Relaxed point defects in GaAs (P63mc)

Each is one defect in a periodic cell, named by the atoms that it adds and removes. Nearby atoms may have rearranged, and its site needn't be the most stable one. Unless it was free, the lattice is the bulk crystal's, which may come from another functional.

One interstitial H atom (As28Ga28H, charge +1), loosely relaxed in r2SCAN:
57
Lattice="-8.0013 -6.9293 0 -10.0016 3.4647 0 0 0 -13.1247" pbc="T T T"
Ga -11.994 0.027 -13.122
As -13.995 -3.457 -10.691
As -10.06 -3.421 -10.73
As -5.944 -3.422 -10.735
As -12 0.008 -10.675
As -8.002 0.021 -10.694
As -4.007 0.007 -10.692
As -10.004 3.411 -10.721
Ga -7.999 -4.602 -10.382
Ga -12.009 -4.62 -9.853
Ga -13.986 -1.155 -9.853
Ga -9.986 -1.112 -9.853
Ga -6.011 -1.114 -9.856
Ga -2.023 -1.137 -9.855
Ga -7.972 2.331 -9.856
H -7.953 -4.452 -8.56
As -12.02 -4.582 -7.393
As -14.007 -1.126 -7.393
As -10.002 -1.113 -7.394
As -6.002 -1.109 -7.394
As -2.015 -1.117 -7.398
As -7.999 2.334 -7.398
As -8.003 -4.559 -7.015
Ga -14.024 -3.443 -6.56
Ga -12.013 0.022 -6.581
Ga -8.007 0.013 -6.561
Ga -4.007 0.032 -6.56
Ga -10.103 -3.392 -6.502
Ga -5.92 -3.384 -6.485
Ga -10.008 3.401 -6.538
As -8.002 -6.919 -4.097
As -14.002 -3.445 -4.119
As -10.018 -3.43 -4.072
As -5.979 -3.431 -4.061
As -11.997 0.023 -4.133
As -7.993 0.026 -4.12
As -4.003 0.022 -4.119
Ga -10.015 -5.771 -3.3
Ga -15.999 -2.311 -3.296
Ga -12.027 -2.286 -3.287
Ga -8.004 -2.287 -3.291
Ga -3.976 -2.291 -3.284
Ga -10.003 1.145 -3.301
Ga -6.002 1.165 -3.296
As -10.001 -5.755 -0.837
As -16.001 -2.298 -0.835
As -12.025 -2.278 -0.835
As -8 -2.283 -0.831
As -3.974 -2.28 -0.833
As -9.998 1.15 -0.842
As -5.992 1.173 -0.835
Ga -7.999 -6.927 -0.059
Ga -10.021 -3.422 -0.065
Ga -5.975 -3.428 -0.071
Ga -14.003 -3.444 -0.016
Ga -7.985 0.034 -0.02
Ga -3.993 0.033 -0.018

One interstitial H atom (As28Ga28H, charge -1), relaxed in r2SCAN:
57
Lattice="-8.0013 -6.9293 0 -10.0016 3.4647 0 0 0 -13.1247" pbc="T T T"
Ga -7.997 -0.011 -13.043
As -0.094 0.022 -10.763
As -13.921 -3.456 -10.748
As -5.986 -3.453 -10.694
As -9.98 -3.421 -10.685
As -11.981 0.004 -10.698
As -4.022 -0.006 -10.694
As -7.995 0.217 -10.62
Ga -11.957 -4.611 -9.888
Ga -7.986 -4.622 -9.894
Ga -13.978 -1.159 -9.896
Ga -2.022 -1.155 -9.888
Ga -9.925 -1.085 -9.917
Ga -6.083 -1.109 -9.927
Ga -16.015 -3.935 -9.623
H -16.026 -2.412 -8.962
As -12.015 -4.634 -7.417
As -8.016 -4.642 -7.42
As -13.992 -1.184 -7.426
As -10.015 -1.176 -7.433
As -6.003 -1.189 -7.441
As -1.999 -1.163 -7.415
As -8.009 2.234 -7.315
Ga -14.023 -3.502 -6.573
Ga -10.013 -3.493 -6.601
Ga -6.004 -3.511 -6.621
Ga -8.008 -0.095 -6.58
Ga -12.012 -0.033 -6.6
Ga -4.018 -0.033 -6.611
Ga -10.001 3.433 -6.564
As -5.997 -3.486 -4.154
As -4.003 -0.021 -4.152
As -13.989 -3.484 -4.122
As -10.003 -3.475 -4.146
As -11.995 -0.016 -4.145
As -7.999 -0.038 -4.129
As -10.013 3.452 -4.116
Ga -10.022 -5.793 -3.313
Ga -8 -2.351 -3.292
Ga -16.001 -2.338 -3.31
Ga -11.997 -2.333 -3.303
Ga -4.002 -2.344 -3.316
Ga -9.998 1.118 -3.307
Ga -6.006 1.113 -3.308
As -10.012 -5.773 -0.856
As -15.997 -2.32 -0.845
As -11.99 -2.315 -0.845
As -7.995 -2.314 -0.83
As -3.998 -2.317 -0.85
As -9.983 1.124 -0.848
As -6.016 1.124 -0.847
Ga -13.987 -3.482 -0.051
Ga -10.01 3.453 -0.065
Ga -9.99 -3.46 -0.002
Ga -5.993 -3.463 -0.008
Ga -11.993 0.01 -0.015
Ga -4 0.008 -0.017
